Relaxed point defects in YAg4Al2 (I4/mmm)

Each is one defect in a periodic cell, named by the atoms that it adds and removes. Nearby atoms may have rearranged, and its site needn't be the most stable one. Unless it was free, the lattice is the bulk crystal's, which may come from another functional.

One interstitial H atom (Ag20Al10HY5), relaxed in r2SCAN with the lattice free:
36
Lattice="3.4499 3.45 8.0336 3.4417 10.3756 2.6703 -13.8173 -13.8173 -5.3407" pbc="T T T"
Ag -12.401 -12.38 -2.688
Y -10.338 -10.318 -2.681
Ag -8.255 -8.235 -2.697
Al -10.372 -6.894 -1.357
Al -6.89 -3.427 -1.357
Ag -9.002 -8.982 -0.013
Y -6.905 -6.885 -0.015
Ag -8.963 -4.831 -0.015
Ag -4.811 -4.79 -0.012
Ag -4.827 -2.055 -0.019
Ag -2.091 -2.071 -0.019
Al -6.909 -3.422 1.326
Al -3.472 0.024 1.313
Al -0.005 3.506 1.313
H 0.002 0.022 2.429
Y -3.477 -3.456 2.65
Y -10.361 -10.341 2.652
Ag -8.266 -8.246 2.668
Ag -8.292 -5.507 2.661
Ag -5.56 -5.539 2.667
Ag -1.412 -1.392 2.661
Ag -5.547 -1.341 2.664
Ag -1.409 1.433 2.656
Ag 1.367 5.569 2.651
Al -6.911 -3.429 4.002
Al -3.474 0.028 3.997
Al 0 3.487 3.996
Ag -4.833 -2.054 5.341
Ag -2.094 -2.074 5.334
Ag -2.085 2.104 5.331
Ag 2.092 2.113 5.332
Ag 2.08 4.848 5.335
Y -0.002 0.018 5.395
Al -0.008 3.485 6.673
Al 3.449 6.922 6.667
Ag 1.368 5.563 8.012

One Ag vacancy (Ag31Al16Y8), relaxed in r2SCAN:
55
Lattice="0 0 10.7266 6.9053 -6.9053 -5.3633 6.9053 6.9053 5.3633" pbc="T T T"
Ag 5.593 -5.5 -2.687
Al 6.965 -3.419 -1.339
Ag 4.851 -4.826 0
Ag 2.097 -2.093 0
Ag 4.861 -2.115 0
Ag 9.025 -1.996 0
Al 6.965 -3.419 1.339
Al 3.479 -0.053 1.341
Al 10.382 0.037 1.35
Ag 5.538 1.402 2.65
Ag 5.593 -5.5 2.687
Y 3.466 -3.439 2.682
Ag 8.307 -1.367 2.714
Ag 1.406 -1.312 2.676
Ag 5.56 -1.345 2.682
Ag 1.431 1.431 2.669
Ag 8.274 1.369 2.682
Y 3.509 3.509 2.73
Al 6.852 -3.426 4.023
Al 10.386 -0.026 4.031
Al 3.486 0.059 4.024
Al 6.942 3.477 4.014
Ag 4.812 -4.809 5.363
Ag 8.988 -2.55 5.363
Ag 2.079 -2.055 5.363
Ag 4.79 -2.045 5.363
Y 7.009 -0.103 5.363
Y 0.021 0.021 5.363
Ag 2.137 2.137 5.363
Ag 4.91 2.12 5.363
Ag 9.015 2.065 5.363
Ag 4.924 4.924 5.363
Al 6.852 -3.426 6.704
Al 10.386 -0.026 6.695
Al 3.486 0.059 6.703
Al 6.942 3.477 6.713
Y 3.466 -3.439 8.045
Ag 8.307 -1.367 8.013
Ag 5.56 -1.345 8.045
Ag 8.274 1.369 8.045
Y 3.509 3.509 7.997
Ag 5.587 5.587 8.045
Ag 1.406 -1.312 8.05
Ag 1.431 1.431 8.058
Ag 5.538 1.402 8.077
Al 3.479 -0.053 9.386
Al 10.382 0.037 9.377
Al 6.879 3.481 9.395
Y 6.803 0.103 10.727
Y 0.231 0.231 10.727
Ag 4.356 2.083 10.727
Ag 8.971 2.11 10.727
Ag 4.807 4.807 10.727
Al 6.879 3.481 12.059
Ag 5.587 5.587 13.409

One Y vacancy (Ag32Al16Y7), relaxed in r2SCAN:
55
Lattice="0 0 10.7266 6.9053 -6.9053 -5.3633 6.9053 6.9053 5.3633" pbc="T T T"
Ag 5.539 -5.539 -2.66
Y 3.453 -3.453 -2.682
Al 6.905 -3.433 -1.329
Ag 4.816 -4.816 0
Ag 4.699 -2.076 0
Ag 9.112 -2.076 0
Ag 1.861 -1.861 0
Y 6.905 0 0
Al 6.905 -3.433 1.329
Al 3.462 0 1.354
Al 10.349 0 1.354
Ag 5.539 -5.539 2.66
Y 3.453 -3.453 2.682
Ag 1.366 -1.366 2.703
Ag 5.535 -1.37 2.682
Ag 8.275 -1.37 2.682
Ag 1.366 1.366 2.703
Ag 5.535 1.37 2.682
Ag 8.275 1.37 2.682
Y 3.453 3.453 2.682
Al 6.905 -3.443 4.009
Al 3.472 0 4.034
Al 10.339 0 4.034
Al 6.905 3.443 4.009
Ag 5.044 -5.044 5.363
Ag 4.829 -2.207 5.363
Ag 8.981 -2.207 5.363
Ag 2.089 -2.089 5.363
Y 0 0 5.363
Y 6.905 0 5.363
Ag 2.089 2.089 5.363
Ag 4.829 2.207 5.363
Ag 8.981 2.207 5.363
Ag 5.044 5.044 5.363
Al 6.905 -3.443 6.718
Al 3.472 0 6.692
Al 10.339 0 6.692
Al 6.905 3.443 6.718
Ag 1.366 -1.366 8.023
Ag 5.535 -1.37 8.045
Ag 8.275 -1.37 8.045
Ag 1.366 1.366 8.023
Ag 5.535 1.37 8.045
Ag 8.275 1.37 8.045
Y 3.453 3.453 8.045
Ag 5.539 5.539 8.067
Al 3.462 0 9.372
Al 10.349 0 9.372
Al 6.905 3.433 9.398
Ag 1.861 1.861 10.727
Ag 4.699 2.076 10.727
Ag 9.112 2.076 10.727
Ag 4.816 4.816 10.727
Al 6.905 3.433 12.056
Ag 5.539 5.539 13.387
